Relaxed crystal structures

Bi2ThO5 (R-3m), relaxed in r2SCAN:
{"group": "R-3m", "cell": {"a": 3.904, "c": 27.468}, "sites": [["Th", "3a", 0, 0, 0], ["Bi", "6c", 0, 0, 0.2189], ["O", "6c", 0, 0, 0.3034], ["O", "6c", 0, 0, 0.0889], ["O", "3b", 0, 0, 0.5]]}

La2CeO5 (R-3m), relaxed in r2SCAN:
{"group": "R-3m", "cell": {"a": 3.899, "c": 27.885}, "sites": [["Ce", "3a", 0, 0, 0], ["La", "6c", 0, 0, 0.2215], ["O", "6c", 0, 0, 0.3069], ["O", "6c", 0, 0, 0.0864], ["O", "3b", 0, 0, 0.5]]}

CeAc2O5 (R-3m), relaxed in r2SCAN:
{"group": "R-3m", "cell": {"a": 4.005, "c": 28.466}, "sites": [["Ce", "3a", 0, 0, 0], ["Ac", "6c", 0, 0, 0.2228], ["O", "6c", 0, 0, 0.3086], ["O", "6c", 0, 0, 0.0836], ["O", "3b", 0, 0, 0.5]]}

Ac2ThO5 (R-3m), relaxed in r2SCAN:
{"group": "R-3m", "cell": {"a": 4.039, "c": 28.756}, "sites": [["Th", "3a", 0, 0, 0], ["Ac", "6c", 0, 0, 0.2217], ["O", "6c", 0, 0, 0.3071], ["O", "6c", 0, 0, 0.0853], ["O", "3b", 0, 0, 0.5]]}

La2CeO5 (R-3m), relaxed in r2SCAN:
{"group": "R-3m", "cell": {"a": 3.903, "c": 55.685}, "sites": [["Ce", "6c", 0, 0, 0.3057], ["La", "6c", 0, 0, 0.0836], ["La", "6c", 0, 0, 0.1949], ["O", "6c", 0, 0, 0.3471], ["O", "6c", 0, 0, 0.0408], ["O", "6c", 0, 0, 0.2623], ["O", "6c", 0, 0, 0.4444], ["O", "6c", 0, 0, 0.1506]]}
